Relaxed structures from a DFT study of Bi on Zr's site in ZrO2 (P21/c)

They can include metastable forms and reference structures, such as a clean host or a free molecule. Learned potentials proposed many of the starting structures, and made any amorphous part.

A periodic cell (BiO96Zr47, charge +1), relaxed in HSE06:
144
Lattice="-4.2653 -10.3944 -5.2491 4.2653 -10.3944 5.2491 -11.1837 5.1972 5.2491" pbc="T T T"
Zr -3.349 -10.189 -3.701
O -4.926 -9.053 -2.759
O -4.473 -11.731 -2.493
O -4.484 -6.523 -2.502
O -2.604 -14.704 -1.832
O -7.75 -9.491 -1.844
O -2.604 -9.503 -1.827
O -2.603 -4.288 -1.846
Zr -6.048 -10.61 -1.525
Zr -6.055 -5.416 -1.52
Zr -3.803 -13.218 -1.092
Zr -8.954 -8.015 -1.1
Zr -3.809 -8.011 -1.102
O -2.105 -17.299 -0.789
O -7.249 -12.088 -0.787
O -2.095 -12.106 -0.791
O -12.403 -6.898 -0.783
O -7.252 -6.897 -0.787
O -2.104 -6.89 -0.791
O -0.232 -19.563 -0.147
O -5.379 -14.329 -0.115
O -0.224 -14.339 -0.122
O -10.526 -9.127 -0.123
O -5.374 -9.126 -0.126
O -0.24 -9.131 -0.128
O -10.537 -3.931 -0.119
O -5.376 -3.928 -0.129
O -0.224 -3.939 -0.114
O -4.916 -11.658 0.123
O -10.069 -6.461 0.119
O -4.922 -6.457 0.122
O -3.05 -13.892 0.794
O -8.194 -8.696 0.785
O -3.047 -8.684 0.787
O -13.375 -3.48 0.791
O -8.199 -3.495 0.785
O -3.044 -3.481 0.768
Zr -1.361 -17.957 1.111
Zr -6.481 -12.766 1.097
Zr -1.348 -12.781 1.097
Zr -11.627 -7.583 1.097
Zr -6.489 -7.574 1.1
Zr -1.35 -7.563 1.097
Zr -11.638 -2.378 1.104
Zr -6.493 -2.378 1.095
Zr -1.333 -2.389 1.129
Zr -4.261 -15.368 1.533
Zr 0.897 -15.379 1.526
Zr -9.393 -10.178 1.52
Zr -4.244 -10.171 1.521
Zr 0.847 -10.171 1.482
Zr -9.397 -4.978 1.524
Zr -4.249 -4.969 1.52
Zr 0.898 -4.985 1.531
Zr -4.246 0.215 1.523
O -2.553 -16.493 1.84
O -7.692 -11.297 1.838
O -2.533 -11.284 1.829
O -12.837 -6.099 1.839
O -7.692 -6.094 1.837
O -2.545 -6.083 1.834
O -7.691 -0.898 1.836
O -2.537 -0.899 1.837
O -5.827 -14.256 2.507
O -0.673 -14.257 2.505
O -10.967 -9.07 2.502
O -5.815 -9.06 2.502
O -0.653 -9.051 2.502
O -10.973 -3.864 2.502
O -5.82 -3.86 2.498
O -0.667 -3.864 2.513
O -5.818 1.331 2.503
O -5.372 -16.925 2.744
O -10.509 -11.742 2.735
O -5.357 -11.726 2.743
O -0.21 -11.728 2.736
O -10.509 -6.539 2.74
O -5.361 -6.526 2.749
O -0.222 -6.522 2.749
O -10.517 -1.332 2.744
O -5.358 -1.332 2.738
O -8.645 -14.689 3.399
O -3.494 -14.694 3.413
O -8.635 -9.501 3.409
O -3.482 -9.491 3.409
O 1.621 -9.506 3.406
O -8.641 -4.3 3.412
O -3.486 -4.286 3.402
O -8.633 0.892 3.415
Zr -6.934 -15.813 3.728
Zr -12.081 -10.62 3.719
Zr -6.922 -10.609 3.715
Zr -1.785 -10.614 3.724
Zr -12.081 -5.425 3.718
Zr -6.934 -5.414 3.721
Zr -1.791 -5.408 3.726
Zr -12.087 -0.216 3.723
Zr -6.923 -0.218 3.719
Zr -9.809 -13.192 4.144
Zr 0.438 -13.216 4.135
Zr -9.842 -8.025 4.14
Zr -4.684 -8.012 4.144
Zr -9.846 -2.817 4.144
Zr -4.691 -2.809 4.141
Zr -4.695 -13.212 4.151
Zr 0.435 -7.984 4.169
Zr -9.827 2.355 4.17
O -8.127 -12.095 4.46
O -2.986 -12.094 4.456
O 2.185 -12.094 4.466
O -8.136 -6.902 4.459
O -2.987 -6.891 4.464
O -8.14 -1.7 4.456
O -6.263 -9.127 5.124
O -1.118 -9.126 5.129
O -6.256 -3.93 5.124
O -10.961 -11.681 5.37
O -5.806 -11.657 5.371
O -0.653 -11.659 5.361
O -10.953 -6.466 5.361
O -5.803 -6.466 5.384
O -0.654 -6.466 5.372
O -10.956 -1.269 5.371
O -5.807 -1.262 5.36
O -10.948 3.92 5.396
O -9.08 -8.697 6.029
O -3.932 -8.696 6.035
O 1.22 -8.697 6.029
O -9.09 -3.504 6.033
O -3.924 -3.495 6.027
O -9.077 1.696 6.043
Zr -7.371 -7.61 6.318
Zr -7.391 -2.371 6.325
Zr -2.228 -7.585 6.351
Zr -5.105 -4.97 6.749
Zr -5.127 -10.18 6.774
O -8.577 -11.288 7.082
O -8.588 -6.09 7.072
O -3.439 -6.104 7.088
O -8.58 -0.902 7.084
O -6.689 -9.049 7.751
O -6.727 -3.871 7.752
O -6.266 -6.515 8.019
Bi -7.831 -5.387 8.936

A periodic cell (BiO96Zr47, charge -1), relaxed in HSE06:
144
Lattice="-4.2653 -10.3944 -5.2491 4.2653 -10.3944 5.2491 -11.1837 5.1972 5.2491" pbc="T T T"
Zr -3.385 -10.178 -3.73
O -4.953 -9.053 -2.741
O -4.496 -11.732 -2.505
O -4.485 -6.53 -2.5
O -2.621 -14.71 -1.826
O -7.761 -9.512 -1.828
O -2.629 -9.492 -1.835
O -2.636 -4.335 -1.786
Zr -6.049 -10.61 -1.527
Zr -6.051 -5.411 -1.516
Zr -3.809 -13.213 -1.103
Zr -8.957 -8.014 -1.108
Zr -3.821 -8.009 -1.092
O -2.095 -17.294 -0.787
O -7.234 -12.116 -0.815
O -2.11 -12.114 -0.798
O -12.405 -6.9 -0.793
O -7.24 -6.911 -0.792
O -2.108 -6.906 -0.79
O -10.514 -9.13 -0.163
O -0.24 -19.529 -0.123
O -5.385 -14.338 -0.129
O -5.385 -9.128 -0.116
O -0.24 -9.078 -0.137
O -10.523 -3.946 -0.118
O -5.387 -3.937 -0.1
O -0.248 -3.929 -0.119
O -0.356 -14.419 -0.002
O -4.919 -11.652 0.114
O -10.055 -6.472 0.078
O -4.922 -6.46 0.124
O 0.11 -11.545 0.182
O -3.095 -13.855 0.816
O -8.208 -8.683 0.798
O -3.055 -8.687 0.794
O -13.35 -3.507 0.792
O -8.196 -3.479 0.798
O -3.065 -3.472 0.814
Zr -1.337 -17.963 1.093
Zr -6.471 -12.784 1.09
Zr -1.355 -12.777 1.111
Zr -11.651 -7.575 1.085
Zr -6.502 -7.575 1.106
Zr -1.34 -7.577 1.089
Zr -11.648 -2.373 1.1
Zr -6.49 -2.377 1.1
Zr -1.344 -2.381 1.098
Zr -4.248 -15.375 1.525
Zr -9.399 -10.196 1.508
Zr -4.252 -10.173 1.531
Zr 0.887 -10.155 1.534
Zr -9.421 -4.981 1.519
Zr -4.247 -4.978 1.526
Zr 0.898 -4.983 1.53
Zr -4.246 0.222 1.522
Zr 0.877 -15.376 1.551
O -2.534 -16.472 1.832
O -7.66 -11.314 1.793
O -2.555 -11.281 1.844
O -12.936 -6.135 1.839
O -7.701 -6.093 1.839
O -2.537 -6.079 1.82
O -7.684 -0.89 1.83
O -2.536 -0.878 1.819
O -11.056 -9.155 2.377
O -5.819 -14.264 2.507
O -5.821 -9.057 2.51
O -0.677 -9.055 2.503
O -0.677 -3.864 2.501
O -10.978 -3.817 2.504
O -5.809 -3.848 2.507
O -5.814 1.335 2.487
O -0.685 -14.244 2.557
O -10.619 -6.397 2.599
O -5.347 -16.932 2.729
O -10.516 -11.755 2.737
O -5.339 -11.742 2.74
O -5.355 -6.525 2.741
O -0.218 -6.536 2.741
O -10.503 -1.314 2.747
O -5.355 -1.329 2.746
O -0.22 -11.727 2.769
O -8.635 -14.711 3.421
O -3.5 -14.712 3.431
O -8.614 -9.643 3.377
O -3.497 -9.499 3.422
O 1.653 -9.496 3.432
O -8.652 -4.317 3.42
O -3.5 -4.32 3.424
O -8.628 0.9 3.413
Zr -6.92 -15.818 3.718
Zr -12.071 -10.605 3.723
Zr -6.914 -10.638 3.71
Zr -1.787 -10.612 3.724
Zr -12.118 -5.402 3.712
Zr -6.898 -5.382 3.719
Zr -1.783 -5.419 3.719
Zr -12.091 -0.22 3.728
Zr -6.928 -0.218 3.72
Zr -9.846 -2.812 4.14
Zr -9.84 -13.219 4.152
Zr -4.688 -13.217 4.159
Zr 0.447 -13.21 4.161
Bi -9.779 -7.979 4.168
Zr -4.697 -8.009 4.162
Zr 0.461 -8.005 4.153
Zr -4.683 -2.811 4.15
Zr -9.846 2.37 4.159
O -8.107 -12.142 4.444
O -2.964 -6.919 4.444
O -2.978 -12.104 4.456
O 2.163 -12.107 4.451
O -7.936 -6.886 4.508
O -8.131 -1.701 4.458
O -6.25 -9.143 5.143
O -1.105 -9.13 5.122
O -6.257 -3.926 5.132
O -10.924 -11.69 5.368
O -5.793 -11.671 5.375
O -0.658 -11.656 5.377
O -5.7 -6.454 5.404
O -0.646 -6.46 5.364
O -10.959 -1.25 5.364
O -5.803 -1.275 5.364
O -10.969 3.932 5.362
O -3.921 -8.695 6.042
O 1.211 -8.673 6.05
O -9.087 -3.496 6.034
O -3.923 -3.494 6.034
O -9.103 1.694 6.028
O -9.038 -8.714 6.167
Zr -2.218 -7.581 6.34
Zr -7.328 -7.565 6.389
Zr -7.383 -2.383 6.353
Zr -5.13 -10.18 6.779
Zr -5.114 -4.971 6.778
O -8.584 -11.305 7.095
O -8.58 -6.085 7.081
O -3.402 -6.09 7.082
O -8.608 -0.931 7.091
O -6.687 -9.064 7.777
O -6.705 -3.875 7.754
O -6.244 -6.533 8.003
Zr -7.825 -5.417 8.97

A periodic cell (BiO96Zr47, charge +1), relaxed in DD-r2SCAN (20.6% exact exchange):
144
Lattice="-4.2734 -10.3983 -5.2344 4.2734 -10.3983 5.2344 -11.1317 5.1992 5.2344" pbc="T T T"
Zr -3.358 -10.198 -3.69
O -4.933 -9.055 -2.743
O -4.464 -11.738 -2.493
O -4.474 -6.529 -2.5
O -2.624 -14.737 -1.802
O -7.756 -9.524 -1.814
O -2.624 -9.534 -1.798
O -2.622 -4.315 -1.817
Zr -6.037 -10.609 -1.52
Zr -6.043 -5.414 -1.515
Zr -3.8 -13.218 -1.088
Zr -8.936 -8.013 -1.096
Zr -3.805 -8.009 -1.097
O -2.082 -17.336 -0.809
O -7.213 -12.121 -0.807
O -2.075 -12.138 -0.811
O -12.353 -6.928 -0.803
O -7.216 -6.928 -0.806
O -2.083 -6.92 -0.81
O -0.243 -19.577 -0.138
O -5.373 -14.338 -0.107
O -0.234 -14.347 -0.113
O -10.506 -9.134 -0.114
O -5.368 -9.133 -0.118
O -0.249 -9.138 -0.118
O -10.516 -3.937 -0.111
O -5.37 -3.932 -0.12
O -0.234 -3.943 -0.106
O -4.895 -11.661 0.116
O -10.034 -6.462 0.113
O -4.901 -6.457 0.117
O -3.059 -13.871 0.817
O -8.188 -8.673 0.808
O -3.056 -8.662 0.81
O -13.355 -3.456 0.812
O -8.193 -3.471 0.807
O -3.051 -3.458 0.789
Zr -1.352 -17.971 1.108
Zr -6.459 -12.778 1.096
Zr -1.339 -12.792 1.095
Zr -11.591 -7.591 1.096
Zr -6.467 -7.584 1.098
Zr -1.341 -7.573 1.095
Zr -11.602 -2.386 1.102
Zr -6.47 -2.385 1.094
Zr -1.324 -2.395 1.125
Zr -4.245 -15.38 1.53
Zr 0.897 -15.391 1.523
Zr -9.364 -10.188 1.517
Zr -4.228 -10.182 1.518
Zr 0.85 -10.181 1.483
Zr -9.368 -4.986 1.521
Zr -4.234 -4.978 1.518
Zr 0.898 -4.993 1.528
Zr -4.231 0.209 1.52
O -2.52 -16.473 1.812
O -7.645 -11.274 1.811
O -2.5 -11.261 1.802
O -12.775 -6.074 1.811
O -7.645 -6.071 1.811
O -2.512 -6.06 1.808
O -7.644 -0.873 1.809
O -2.505 -0.873 1.809
O -5.81 -14.26 2.508
O -0.671 -14.261 2.506
O -10.936 -9.072 2.503
O -5.798 -9.061 2.503
O -0.648 -9.055 2.504
O -10.941 -3.864 2.503
O -5.803 -3.86 2.5
O -0.665 -3.863 2.513
O -5.801 1.333 2.504
O -5.339 -16.935 2.732
O -10.463 -11.752 2.722
O -5.325 -11.734 2.731
O -0.193 -11.737 2.724
O -10.463 -6.544 2.728
O -5.328 -6.532 2.737
O -0.203 -6.529 2.736
O -10.47 -1.336 2.731
O -5.326 -1.336 2.725
O -8.63 -14.724 3.415
O -3.492 -14.728 3.428
O -8.619 -9.533 3.425
O -3.48 -9.523 3.424
O 1.615 -9.539 3.424
O -8.624 -4.329 3.427
O -3.484 -4.316 3.418
O -8.617 0.864 3.431
Zr -6.9 -15.814 3.719
Zr -12.032 -10.62 3.71
Zr -6.889 -10.609 3.706
Zr -1.765 -10.614 3.715
Zr -12.033 -5.421 3.709
Zr -6.9 -5.412 3.713
Zr -1.771 -5.407 3.717
Zr -12.037 -0.212 3.714
Zr -6.89 -0.213 3.71
Zr -9.77 -13.194 4.136
Zr -4.669 -13.212 4.141
Zr 0.45 -13.217 4.126
Zr -9.801 -8.023 4.131
Zr -4.659 -8.011 4.135
Zr -9.805 -2.814 4.134
Zr -4.664 -2.806 4.132
Zr 0.449 -7.985 4.157
Zr -9.786 2.361 4.159
O -8.069 -12.128 4.425
O -2.942 -12.126 4.422
O 2.216 -12.123 4.428
O -8.079 -6.93 4.428
O -2.943 -6.923 4.43
O -8.082 -1.729 4.423
O -6.234 -9.135 5.118
O -1.103 -9.134 5.122
O -6.228 -3.935 5.12
O -10.902 -11.683 5.349
O -0.624 -11.662 5.342
O -10.895 -6.466 5.341
O -5.764 -1.261 5.341
O -5.763 -11.661 5.351
O -5.76 -6.468 5.365
O -0.625 -6.466 5.352
O -10.898 -1.267 5.351
O -10.891 3.926 5.372
O -9.053 -8.673 6.037
O -3.919 -8.673 6.043
O 1.219 -8.674 6.038
O -9.061 -3.481 6.041
O -3.912 -3.469 6.038
O -9.051 1.725 6.05
Zr -7.328 -7.617 6.306
Zr -2.197 -7.594 6.335
Zr -7.345 -2.379 6.309
Zr -5.068 -4.978 6.734
Zr -5.09 -10.19 6.756
O -8.508 -11.266 7.041
O -8.519 -6.067 7.038
O -3.383 -6.08 7.047
O -8.51 -0.876 7.042
O -6.65 -9.05 7.738
O -6.692 -3.874 7.742
O -6.216 -6.517 7.994
Bi -7.773 -5.388 8.914

A periodic cell (BiO96Zr47, charge -1), relaxed in DD-r2SCAN (20.6% exact exchange):
144
Lattice="-4.2734 -10.3983 -5.2344 4.2734 -10.3983 5.2344 -11.1317 5.1992 5.2344" pbc="T T T"
Zr -3.395 -10.186 -3.718
O -4.96 -9.052 -2.726
O -4.487 -11.738 -2.503
O -4.477 -6.535 -2.499
O -2.642 -14.741 -1.799
O -7.769 -9.544 -1.796
O -2.651 -9.522 -1.805
O -2.656 -4.362 -1.759
Zr -6.038 -10.609 -1.52
Zr -6.041 -5.408 -1.51
Zr -3.805 -13.212 -1.099
Zr -8.939 -8.011 -1.103
Zr -3.818 -8.007 -1.089
O -2.077 -17.325 -0.805
O -7.198 -12.149 -0.836
O -2.09 -12.144 -0.817
O -12.355 -6.93 -0.813
O -7.204 -6.942 -0.81
O -2.089 -6.934 -0.81
O -10.493 -9.135 -0.154
O -0.25 -19.538 -0.115
O -5.378 -14.344 -0.12
O -5.38 -9.133 -0.107
O -0.25 -9.083 -0.129
O -10.502 -3.95 -0.109
O -5.382 -3.94 -0.093
O -0.257 -3.933 -0.111
O -0.36 -14.424 0.001
O -4.898 -11.653 0.109
O -10.021 -6.47 0.074
O -4.902 -6.459 0.118
O 0.116 -11.546 0.176
O -3.102 -13.835 0.836
O -8.205 -8.655 0.828
O -3.065 -8.662 0.817
O -13.331 -3.48 0.814
O -8.192 -3.449 0.824
O -3.074 -3.445 0.835
Zr -1.331 -17.974 1.092
Zr -6.449 -12.792 1.09
Zr -1.346 -12.786 1.107
Zr -11.614 -7.583 1.083
Zr -6.479 -7.582 1.105
Zr -1.333 -7.584 1.088
Zr -11.611 -2.38 1.097
Zr -6.468 -2.383 1.098
Zr -1.337 -2.386 1.096
Zr -4.233 -15.385 1.522
Zr 0.877 -15.385 1.545
Zr -9.37 -10.204 1.507
Zr -4.237 -10.182 1.528
Zr 0.886 -10.164 1.53
Zr -9.389 -4.988 1.515
Zr -4.232 -4.984 1.523
Zr 0.897 -4.989 1.526
Zr -4.232 0.217 1.519
O -2.505 -16.453 1.808
O -7.611 -11.283 1.763
O -2.524 -11.259 1.818
O -12.876 -6.11 1.811
O -7.651 -6.064 1.81
O -2.505 -6.052 1.793
O -7.635 -0.86 1.802
O -2.504 -0.85 1.792
O -11.025 -9.156 2.379
O -5.801 -14.266 2.507
O -5.805 -9.058 2.512
O -0.675 -9.056 2.504
O -0.676 -3.862 2.502
O -10.947 -3.818 2.505
O -5.793 -3.847 2.507
O -5.797 1.338 2.488
O -0.682 -14.246 2.555
O -10.574 -6.403 2.588
O -5.317 -16.941 2.717
O -10.471 -11.763 2.722
O -5.309 -11.748 2.728
O -5.321 -6.529 2.728
O -0.202 -6.54 2.728
O -10.458 -1.318 2.733
O -5.323 -1.332 2.733
O -0.203 -11.733 2.755
O -8.619 -14.744 3.436
O -3.498 -14.744 3.447
O -8.608 -9.682 3.402
O -3.496 -9.53 3.438
O 1.641 -9.526 3.446
O -8.638 -4.354 3.441
O -3.498 -4.347 3.439
O -8.612 0.873 3.428
Zr -6.887 -15.818 3.709
Zr -12.022 -10.603 3.713
Zr -6.88 -10.635 3.704
Zr -1.769 -10.611 3.715
Zr -12.067 -5.399 3.702
Zr -6.865 -5.381 3.712
Zr -1.765 -5.415 3.71
Zr -12.043 -0.215 3.717
Zr -6.894 -0.212 3.71
Zr -9.799 -13.218 4.141
Zr -4.662 -13.216 4.149
Zr 0.459 -13.21 4.149
Zr 0.472 -8.003 4.142
Zr -9.805 -2.809 4.13
Zr -4.656 -2.807 4.139
Zr -9.805 2.377 4.149
Bi -9.73 -7.978 4.154
Zr -4.672 -8.006 4.151
O -8.046 -12.178 4.408
O -2.935 -12.136 4.422
O 2.191 -12.138 4.414
O -2.923 -6.947 4.41
O -8.072 -1.73 4.421
O -7.864 -6.937 4.461
O -6.22 -9.151 5.138
O -1.092 -9.135 5.116
O -6.229 -3.929 5.126
O -10.868 -11.69 5.347
O -0.619 -6.458 5.343
O -5.761 -1.271 5.343
O -10.902 -1.249 5.343
O -10.913 3.936 5.342
O -5.751 -11.673 5.354
O -0.63 -11.657 5.356
O -5.66 -6.449 5.383
O -9.059 -3.469 6.041
O -3.91 -3.465 6.043
O -9.074 1.721 6.034
O -3.909 -8.669 6.051
O 1.209 -8.649 6.057
O -9.013 -8.684 6.17
Zr -2.188 -7.588 6.324
Zr -7.338 -2.388 6.335
Zr -7.283 -7.574 6.371
Zr -5.092 -10.189 6.76
Zr -5.076 -4.977 6.762
O -8.51 -6.059 7.034
O -3.348 -6.063 7.04
O -8.542 -0.906 7.049
O -8.515 -11.28 7.051
O -6.666 -3.874 7.74
O -6.648 -9.065 7.761
O -6.19 -6.537 7.975
Zr -7.768 -5.413 8.945

A periodic cell (BiO96Zr47, charge +1), relaxed in r2SCAN:
144
Lattice="-4.2817 -10.4501 -5.2588 4.2817 -10.4501 5.2588 -11.1779 5.2251 5.2588" pbc="T T T"
Zr -3.365 -10.239 -3.706
O -4.951 -9.099 -2.752
O -4.472 -11.798 -2.505
O -4.483 -6.563 -2.511
O -2.632 -14.814 -1.805
O -7.783 -9.576 -1.816
O -2.632 -9.584 -1.8
O -2.633 -4.346 -1.818
Zr -6.054 -10.667 -1.525
Zr -6.061 -5.447 -1.521
Zr -3.814 -13.288 -1.095
Zr -8.968 -8.058 -1.103
Zr -3.821 -8.054 -1.102
O -2.087 -17.427 -0.82
O -7.237 -12.186 -0.818
O -2.081 -12.202 -0.82
O -12.394 -6.968 -0.813
O -7.24 -6.967 -0.816
O -2.089 -6.959 -0.818
O -0.236 -19.657 -0.124
O -5.396 -14.41 -0.108
O -0.238 -14.417 -0.115
O -10.547 -9.181 -0.115
O -5.391 -9.18 -0.118
O -0.254 -9.183 -0.121
O -10.556 -3.957 -0.112
O -5.395 -3.955 -0.121
O -0.237 -3.964 -0.107
O -4.909 -11.718 0.117
O -10.066 -6.493 0.115
O -4.915 -6.49 0.118
O -3.073 -13.935 0.826
O -8.22 -8.712 0.817
O -3.069 -8.701 0.82
O -13.398 -3.469 0.823
O -8.224 -3.484 0.817
O -3.067 -3.474 0.802
Zr -1.354 -18.055 1.115
Zr -1.344 -12.851 1.101
Zr -6.481 -12.836 1.103
Zr -11.631 -7.624 1.103
Zr -6.49 -7.617 1.105
Zr -1.346 -7.605 1.102
Zr -11.639 -2.392 1.11
Zr -6.493 -2.393 1.101
Zr -1.332 -2.405 1.132
Zr -4.265 -15.452 1.535
Zr 0.897 -15.462 1.528
Zr -9.401 -10.233 1.523
Zr -4.247 -10.228 1.523
Zr 0.846 -10.228 1.485
Zr -9.404 -5.006 1.526
Zr -4.255 -5 1.524
Zr 0.897 -5.012 1.533
Zr -4.249 0.215 1.525
O -2.531 -16.55 1.815
O -7.673 -11.325 1.813
O -2.511 -11.313 1.805
O -12.822 -6.099 1.814
O -7.674 -6.097 1.814
O -2.524 -6.086 1.811
O -7.672 -0.873 1.812
O -2.514 -0.872 1.811
O -5.837 -14.329 2.519
O -0.682 -14.333 2.516
O -10.982 -9.116 2.513
O -5.825 -9.105 2.514
O -0.661 -9.099 2.514
O -10.986 -3.882 2.515
O -5.831 -3.879 2.511
O -0.675 -3.883 2.525
O -5.828 1.34 2.515
O -5.358 -17.02 2.746
O -10.499 -11.808 2.736
O -5.343 -11.793 2.744
O -0.196 -11.798 2.736
O -10.5 -6.578 2.741
O -5.348 -6.566 2.749
O -0.205 -6.561 2.75
O -10.506 -1.344 2.745
O -5.344 -1.344 2.739
O -8.665 -14.803 3.438
O -3.51 -14.805 3.449
O -8.654 -9.583 3.445
O -3.498 -9.576 3.446
O 1.594 -9.594 3.444
O -8.659 -4.355 3.448
O -3.504 -4.344 3.442
O -8.652 0.863 3.452
Zr -6.927 -15.897 3.738
Zr -12.077 -10.676 3.73
Zr -6.915 -10.665 3.725
Zr -1.774 -10.672 3.734
Zr -12.078 -5.453 3.728
Zr -6.927 -5.443 3.732
Zr -1.781 -5.438 3.736
Zr -12.084 -0.218 3.733
Zr -6.915 -0.22 3.73
Zr 0.44 -13.29 4.143
Zr -9.843 -8.068 4.148
Zr -4.688 -2.824 4.15
Zr -9.809 -13.262 4.153
Zr -4.692 -13.283 4.158
Zr -4.681 -8.055 4.151
Zr 0.441 -8.025 4.177
Zr -9.847 -2.833 4.152
Zr -9.826 2.366 4.173
O -8.099 -12.191 4.441
O -2.957 -12.191 4.437
O 2.213 -12.209 4.448
O -8.113 -6.968 4.443
O -2.957 -6.963 4.444
O -8.115 -1.741 4.438
O -6.266 -9.181 5.141
O -1.118 -9.18 5.146
O -6.261 -3.955 5.143
O -10.944 -11.735 5.375
O -5.785 -11.717 5.376
O -0.63 -11.72 5.368
O -10.937 -6.497 5.366
O -5.783 -6.498 5.387
O -0.631 -6.497 5.379
O -10.94 -1.273 5.377
O -5.787 -1.266 5.366
O -10.934 3.949 5.398
O -9.093 -8.713 6.071
O -3.942 -8.711 6.078
O 1.216 -8.713 6.072
O -9.101 -3.494 6.075
O -3.935 -3.48 6.072
O -9.093 1.74 6.084
Zr -7.357 -7.652 6.335
Zr -7.378 -2.385 6.34
Zr -2.211 -7.628 6.367
Zr -5.118 -10.237 6.785
Zr -5.096 -4.998 6.763
O -8.545 -11.318 7.068
O -8.562 -6.096 7.057
O -3.4 -6.103 7.072
O -8.549 -0.874 7.069
O -6.688 -9.098 7.772
O -6.72 -3.883 7.776
O -6.233 -6.561 8.018
Bi -7.812 -5.419 8.96

A periodic cell (BiO96Zr47, charge -1), relaxed in r2SCAN:
144
Lattice="-4.2817 -10.4501 -5.2588 4.2817 -10.4501 5.2588 -11.1779 5.2251 5.2588" pbc="T T T"
Zr -3.404 -10.232 -3.738
O -4.978 -9.097 -2.74
O -4.495 -11.797 -2.514
O -4.487 -6.568 -2.51
O -2.649 -14.818 -1.802
O -7.794 -9.594 -1.8
O -2.66 -9.573 -1.809
O -2.664 -4.389 -1.76
Zr -6.055 -10.666 -1.526
Zr -6.058 -5.439 -1.515
Zr -3.819 -13.283 -1.106
Zr -8.971 -8.055 -1.111
Zr -3.833 -8.051 -1.096
O -2.083 -17.415 -0.815
O -7.222 -12.212 -0.845
O -2.095 -12.208 -0.826
O -12.397 -6.969 -0.823
O -7.229 -6.979 -0.819
O -2.094 -6.973 -0.818
O -10.534 -9.182 -0.155
O -0.254 -19.635 -0.117
O -5.401 -14.417 -0.122
O -5.403 -9.18 -0.109
O -0.254 -9.13 -0.131
O -10.543 -3.971 -0.111
O -5.404 -3.96 -0.094
O -0.262 -3.954 -0.113
O -0.367 -14.495 -0.002
O -4.912 -11.71 0.11
O -10.053 -6.502 0.077
O -4.916 -6.491 0.12
O 0.121 -11.605 0.176
O -3.114 -13.901 0.845
O -8.235 -8.695 0.835
O -3.077 -8.702 0.826
O -13.38 -3.493 0.822
O -8.223 -3.464 0.832
O -3.086 -3.459 0.844
Zr -1.335 -18.059 1.098
Zr -6.471 -12.852 1.097
Zr -1.351 -12.846 1.116
Zr -11.655 -7.617 1.089
Zr -6.501 -7.615 1.112
Zr -1.338 -7.617 1.095
Zr -11.652 -2.387 1.104
Zr -6.49 -2.39 1.105
Zr -1.341 -2.393 1.103
Zr -4.253 -15.457 1.527
Zr -9.406 -10.25 1.512
Zr -4.257 -10.228 1.534
Zr 0.887 -10.209 1.536
Zr -9.425 -5.009 1.52
Zr -4.25 -5.005 1.527
Zr 0.896 -5.01 1.531
Zr -4.25 0.223 1.524
Zr 0.877 -15.457 1.551
O -2.516 -16.531 1.811
O -7.639 -11.336 1.765
O -2.536 -11.312 1.822
O -12.92 -6.134 1.813
O -7.68 -6.09 1.813
O -2.515 -6.079 1.796
O -7.665 -0.861 1.805
O -2.514 -0.851 1.795
O -11.07 -9.198 2.392
O -5.829 -14.336 2.519
O -5.833 -9.102 2.522
O -0.684 -9.1 2.515
O -5.819 -3.865 2.518
O -0.685 -3.881 2.513
O -10.993 -3.838 2.515
O -5.824 1.346 2.499
O -0.692 -14.317 2.565
O -10.609 -6.439 2.607
O -5.335 -17.026 2.731
O -10.508 -11.822 2.735
O -5.328 -11.808 2.742
O -5.339 -6.562 2.741
O -0.203 -6.574 2.742
O -10.495 -1.327 2.747
O -5.342 -1.339 2.746
O -0.204 -11.792 2.768
O -8.644 -9.737 3.42
O -8.647 0.874 3.449
O -8.655 -14.821 3.457
O -3.515 -14.82 3.467
O -3.513 -9.58 3.459
O 1.642 -9.577 3.467
O -8.672 -4.377 3.461
O -3.515 -4.372 3.46
Zr -6.915 -15.901 3.728
Zr -12.068 -10.661 3.732
Zr -6.909 -10.692 3.722
Zr -1.778 -10.668 3.735
Zr -12.115 -5.428 3.722
Zr -6.891 -5.411 3.732
Zr -1.774 -5.447 3.729
Zr -12.089 -0.221 3.737
Zr -6.921 -0.218 3.73
Zr -9.847 -2.828 4.147
Zr -9.84 -13.288 4.158
Zr -4.687 -13.286 4.166
Zr 0.454 -13.28 4.166
Bi -9.781 -8.019 4.171
Zr -4.697 -8.05 4.168
Zr 0.466 -8.047 4.16
Zr -4.679 -2.825 4.156
Zr -9.847 2.384 4.165
O -8.08 -12.242 4.423
O -2.951 -12.2 4.438
O 2.194 -12.202 4.43
O -2.939 -6.985 4.426
O -8.106 -1.742 4.437
O -7.897 -6.973 4.478
O -1.106 -9.181 5.139
O -6.261 -3.948 5.149
O -6.253 -9.197 5.161
O -10.91 -11.746 5.372
O -5.775 -11.73 5.381
O -0.635 -11.714 5.382
O -5.683 -6.48 5.408
O -0.625 -6.49 5.369
O -10.944 -1.255 5.369
O -5.784 -1.277 5.369
O -10.954 3.957 5.367
O -3.931 -8.708 6.084
O 1.205 -8.689 6.09
O -9.099 -3.483 6.074
O -3.932 -3.479 6.076
O -9.115 1.734 6.068
O -9.054 -8.725 6.212
Zr -7.317 -7.608 6.402
Zr -2.203 -7.621 6.355
Zr -7.369 -2.396 6.367
Zr -5.121 -10.236 6.79
Zr -5.105 -4.997 6.791
O -8.554 -11.334 7.08
O -8.549 -6.086 7.062
O -3.368 -6.09 7.068
O -8.58 -0.906 7.076
O -6.685 -9.111 7.796
O -6.703 -3.892 7.775
O -6.218 -6.571 8.013
Zr -7.805 -5.445 8.989
